Relaxed structures: KNb0.5Sb0.5O3/KTaO3 on CaZrO3(001)

Each layer is strained to the substrate's lattice, and an alloy is one ordered cell. In a superlattice, the layers' middles were held while the interfaces relaxed.

A superlattice of the two layers (K24Nb6O72Sb5Ta13), relaxed in r2SCAN:
120
Lattice="5.671 0 0 0 5.671 0 0.0004 0 47.7009" pbc="T T T"
O 0 0 1.981
K 2.836 0 1.979
K 0 2.835 1.979
O 2.836 2.836 1.98
Sb 0 0 3.963
O 1.419 1.419 3.96
O 4.252 1.419 3.96
Nb 2.836 2.836 3.967
O 1.419 4.252 3.96
O 4.252 4.252 3.96
O 0 0 5.945
K 2.836 0 5.949
K 0 2.836 5.949
O 2.836 2.835 5.954
Nb 0 0 7.931
O 1.418 1.417 7.931
O 4.254 1.417 7.931
Sb 2.836 2.836 7.931
O 1.417 4.254 7.931
O 4.254 4.254 7.931
O 0.001 0 9.914
K 2.836 0 9.914
K 0 2.835 9.914
O 2.835 2.836 9.914
Sb 0 0 11.897
O 1.419 1.418 11.897
O 4.253 1.418 11.897
Nb 2.836 2.836 11.897
O 1.418 4.253 11.897
O 4.253 4.253 11.897
O 0 0 13.88
K 2.835 0 13.879
K 0.001 2.836 13.879
O 2.836 2.835 13.879
Nb 0 0 15.862
O 1.417 1.416 15.862
O 4.255 1.417 15.862
Sb 2.836 2.836 15.862
O 1.417 4.254 15.862
O 4.255 4.255 15.862
K 2.835 0 17.845
K 0 2.835 17.845
O 2.835 2.836 17.84
O 0 0 17.851
Sb 0 0 19.834
O 1.419 1.419 19.836
O 4.252 1.419 19.836
Nb 2.835 2.836 19.829
O 1.418 4.252 19.836
O 4.251 4.252 19.836
O 0 0 21.817
K 2.835 0 21.814
K 0 2.836 21.814
O 2.834 2.835 21.816
Ta 0 0 23.804
O 1.418 1.418 23.809
O 4.252 1.418 23.808
Ta 2.835 2.836 23.805
O 1.418 4.253 23.809
O 4.252 4.253 23.808
O 0 0 25.788
K 2.835 0 25.794
K 0 2.836 25.794
O 2.836 2.836 25.799
Ta 0 0 27.786
O 1.417 1.417 27.785
O 4.254 1.417 27.786
Ta 2.836 2.836 27.784
O 1.417 4.254 27.785
O 4.254 4.254 27.786
O 0 0 29.776
K 2.836 0 29.777
K 0 2.835 29.777
O 2.836 2.835 29.778
Ta 0 0 31.768
O 1.418 1.418 31.768
O 4.254 1.418 31.768
Ta 2.836 2.836 31.768
O 1.418 4.253 31.768
O 4.254 4.253 31.768
O 0 0 33.76
K 2.836 0 33.76
K 0 2.836 33.76
O 2.836 2.836 33.76
Ta 0 0 35.752
O 1.418 1.418 35.752
O 4.254 1.418 35.751
Ta 2.836 2.836 35.752
O 1.418 4.253 35.752
O 4.254 4.253 35.751
O 0 0 37.743
K 2.836 0 37.743
K 0 2.835 37.743
O 2.836 2.835 37.743
Ta 0 0 39.733
O 1.418 1.418 39.733
O 4.254 1.418 39.733
Ta 2.836 2.836 39.734
O 1.418 4.253 39.733
O 4.254 4.253 39.733
O 0 0 41.724
K 2.836 0 41.724
K 0 2.836 41.724
O 2.836 2.836 41.723
Ta 0 0 43.712
O 1.417 1.417 43.714
O 4.254 1.417 43.714
Ta 2.836 2.836 43.716
O 1.417 4.254 43.714
O 4.254 4.254 43.714
O 0.001 0 45.709
K 2.836 0 45.708
K 0 2.835 45.708
O 2.836 2.835 45.699
Nb 0.001 0 47.694
O 1.42 1.42 47.689
O 4.251 1.42 47.688
Ta 2.836 2.836 47.693
O 1.42 4.251 47.689
O 4.251 4.251 47.688
